Relaxed surfaces of Ni3Mo4O15 (P-1)

Miller indices refer to the conventional cell with roughly a = 4.6 Å, b = 5.7 Å, c = 19.5 Å, alpha = 92.8°, beta = 94.9°, gamma = 90.0°. A slab's termination, or an adsorbate's site, needn't be the most stable one. Unless it was free, the lattice is the bulk crystal's, which may come from another functional.

A (001) slab (16 Mo, 12 Ni and 60 O atoms), relaxed in r2SCAN+rVV10+U:
88
Lattice="7.2996 0 0 -1.5476 7.2067 0 0 0 33.7102" pbc="T T F"
O 2.606 0.234 7.079
O 5.482 3.837 7.079
Mo 3.031 0.604 8.666
Mo 5.907 4.207 8.666
O 2.759 2.29 9.031
O 5.635 5.893 9.031
O 4.75 0.22 9.18
O 0.326 3.824 9.18
O 5.323 3.023 9.96
O 0.899 6.627 9.96
O 0.29 1.22 10.089
O 3.166 4.824 10.089
Mo 0.031 2.751 10.826
Ni 3.502 2.948 10.788
Mo 2.907 6.354 10.826
Ni -0.921 6.551 10.788
O 1.623 3.126 11.562
O 4.499 6.73 11.562
O 3.759 1.107 11.68
O -0.664 4.71 11.68
O 6.379 2.31 12.336
O 1.956 5.913 12.336
O 1.23 0.341 12.497
O 4.106 3.945 12.497
Ni 6.571 0.502 13.241
Mo 2.834 0.647 13.224
Ni 2.148 4.105 13.241
Mo 5.71 4.251 13.224
O 2.691 2.246 13.994
O 5.567 5.85 13.994
O 4.739 0.359 14.099
O 0.316 3.962 14.099
O 5.42 3.156 14.765
O 0.996 6.76 14.765
O 0.162 1.268 14.897
O 3.038 4.871 14.897
Mo 0.022 2.881 15.643
Mo 2.898 6.484 15.643
Ni 3.597 3.006 15.657
Ni -0.827 6.609 15.657
O 1.627 3.166 16.391
O 4.504 6.77 16.391
O 3.815 1.182 16.54
O -0.609 4.786 16.54
O 6.361 2.421 17.17
O 1.937 6.024 17.17
O 1.248 0.437 17.319
O 4.125 4.04 17.319
Ni 6.579 0.598 18.053
Mo 2.854 0.722 18.067
Ni 2.155 4.201 18.053
Mo 5.73 4.326 18.067
O 2.714 2.335 18.813
O 5.59 5.939 18.813
O 4.756 0.447 18.945
O 0.332 4.05 18.945
O 5.436 3.245 19.611
O 1.013 6.848 19.611
O 0.185 1.357 19.716
O 3.061 4.96 19.716
Mo 0.042 2.956 20.486
Ni 3.604 3.101 20.469
Mo 2.918 6.559 20.486
Ni -0.819 6.705 20.469
O 1.646 3.262 21.213
O 4.522 6.866 21.213
O 3.796 1.294 21.374
O -0.627 4.897 21.374
O 6.416 2.496 22.03
O 1.993 6.1 22.03
O 1.253 0.477 22.148
O 4.129 4.081 22.148
Ni 6.673 0.656 22.922
Mo 2.845 0.852 22.884
Ni 2.25 4.259 22.922
Mo 5.721 4.456 22.884
O 2.586 2.383 23.621
O 5.462 5.986 23.621
O 4.853 0.58 23.75
O 0.429 4.183 23.75
O 5.426 3.383 24.53
O 1.002 6.986 24.53
O 0.117 1.313 24.679
O 2.993 4.917 24.679
Mo -0.155 2.999 25.044
Mo 2.721 6.603 25.044
O 0.27 3.37 26.631
O 3.146 6.973 26.631

A (001) slab (32 Mo, 24 Ni and 120 O atoms), relaxed in r2SCAN+rVV10+U with the first 96 atoms held:
176
Lattice="7.2996 0 0 -1.5476 7.2067 0 0 0 53.2804" pbc="T T F"
O 1.628 3.167 16.393
O 4.504 6.77 16.393
O 3.812 1.181 16.537
O -0.611 4.784 16.537
O 6.363 2.423 17.173
O 1.94 6.026 17.173
O 1.248 0.436 17.318
O 4.124 4.04 17.318
Ni 6.582 0.598 18.056
Mo 2.852 0.718 18.067
Ni 2.158 4.201 18.056
Mo 5.728 4.321 18.067
O 2.716 2.331 18.814
O 5.592 5.935 18.814
O 4.758 0.447 18.946
O 0.335 4.05 18.946
O 5.437 3.246 19.612
O 1.013 6.849 19.612
O 0.181 1.361 19.718
O 3.057 4.964 19.718
Mo 0.046 2.962 20.488
Ni 3.607 3.088 20.471
Mo 2.922 6.565 20.488
Ni -0.817 6.691 20.471
O 1.654 3.258 21.218
O 4.53 6.861 21.218
O 3.82 1.278 21.384
O -0.603 4.882 21.384
O 6.417 2.498 22.03
O 1.994 6.102 22.03
O 1.246 0.493 22.14
O 4.122 4.097 22.14
Ni 6.666 0.658 22.901
Mo 2.832 0.845 22.893
Ni 2.242 4.261 22.901
Mo 5.708 4.449 22.893
O 2.607 2.4 23.607
O 5.483 6.004 23.607
O 4.858 0.584 23.807
O 0.434 4.187 23.807
O 5.505 3.396 24.473
O 1.082 6.999 24.473
O 0.159 1.416 24.623
O 3.035 5.019 24.623
Mo -0.05 3.039 25.14
Mo 2.826 6.642 25.14
O 1.22 3.419 26.42
O 4.096 7.022 26.42
O 6.209 3.069 26.86
O 1.785 6.672 26.86
Mo 0.179 3.449 28.14
Mo 3.055 7.052 28.14
O 4.394 1.469 28.657
O -0.029 5.072 28.657
O 1.924 3.092 28.807
O 4.8 6.695 28.807
O -0.305 2.301 29.473
O 2.571 5.904 29.473
O 1.946 0.484 29.673
O 4.822 4.088 29.673
Mo 1.721 2.039 30.387
Ni 5.187 2.227 30.38
Mo 4.597 5.643 30.387
Ni 0.763 5.83 30.38
O 3.307 2.391 31.141
O -1.116 5.995 31.141
O 5.435 0.386 31.25
O 1.012 3.99 31.25
O 0.733 1.606 31.896
O 3.609 5.21 31.896
O 5.775 3.23 32.062
O 1.352 6.834 32.062
Ni 3.822 3.401 32.809
Mo 0.084 3.526 32.793
Ni -0.601 7.004 32.809
Mo 2.96 7.129 32.793
O 4.372 1.524 33.562
O -0.052 5.127 33.562
O 1.992 3.242 33.668
O 4.868 6.846 33.668
O -0.205 2.438 34.334
O 2.671 6.041 34.334
O 1.837 0.554 34.466
O 4.713 4.157 34.466
Mo 1.701 2.167 35.213
Ni 5.271 2.287 35.225
Mo 4.577 5.77 35.213
Ni 0.847 5.89 35.225
O 3.305 2.448 35.963
O -1.118 6.052 35.963
O 5.49 0.462 36.107
O 1.066 4.066 36.107
O 0.741 1.704 36.743
O 3.617 5.307 36.743
O 5.801 3.321 36.888
O 1.377 6.924 36.888
O 2.608 0.234 7.078
O 5.485 3.838 7.078
Mo 3.033 0.604 8.665
Mo 5.909 4.207 8.665
O 2.76 2.289 9.032
O 5.636 5.893 9.032
O 4.751 0.22 9.18
O 0.328 3.823 9.18
O 5.325 3.024 9.959
O 0.901 6.627 9.959
O 0.292 1.22 10.089
O 3.168 4.824 10.089
Mo 0.033 2.751 10.825
Ni 3.504 2.947 10.788
Mo 2.909 6.354 10.825
Ni -0.919 6.551 10.788
O 1.625 3.126 11.562
O 4.501 6.73 11.562
O 3.761 1.107 11.68
O -0.663 4.71 11.681
O 6.38 2.309 12.335
O 1.957 5.913 12.335
O 1.231 0.341 12.497
O 4.107 3.944 12.497
Ni 6.573 0.502 13.241
Mo 2.835 0.646 13.224
Ni 2.149 4.106 13.241
Mo 5.711 4.25 13.224
O 2.691 2.246 13.993
O 5.567 5.849 13.993
O 4.741 0.359 14.099
O 0.317 3.962 14.099
O 5.42 3.155 14.765
O 0.996 6.758 14.764
O 0.162 1.269 14.898
O 3.038 4.872 14.898
Mo 0.024 2.883 15.643
Mo 2.9 6.486 15.643
Ni 3.596 3.005 15.657
Ni -0.827 6.608 15.657
Mo 4.529 0.002 37.637
Ni 3.833 3.483 37.624
Mo 0.106 3.605 37.637
Ni -0.591 7.086 37.624
O 4.391 1.616 38.382
O -0.032 5.219 38.382
O 2.009 3.333 38.516
O 4.885 6.936 38.516
O -0.188 2.526 39.181
O 2.688 6.13 39.181
O 1.862 0.639 39.287
O 4.738 4.242 39.287
Ni 5.28 2.382 40.039
Ni 0.856 5.986 40.039
Mo 1.718 2.238 40.056
Mo 4.594 5.842 40.056
O 3.322 2.544 40.784
O -1.101 6.147 40.784
O 5.472 0.575 40.945
O 1.049 4.179 40.945
O 0.792 1.778 41.6
O 3.668 5.381 41.6
O 5.804 3.362 41.719
O 1.38 6.965 41.719
Mo 4.52 0.134 42.455
Ni 3.925 3.541 42.493
Mo 0.097 3.737 42.455
Ni -0.499 7.144 42.493
O 4.261 1.664 43.191
O -0.162 5.268 43.191
O 2.104 3.464 43.321
O 4.98 7.067 43.321
O -0.198 2.665 44.1
O 2.678 6.268 44.1
O 1.793 0.596 44.248
O 4.669 4.199 44.248
Mo 1.52 2.281 44.616
Mo 4.396 5.884 44.616
O 1.944 2.65 46.203
O 4.821 6.254 46.203
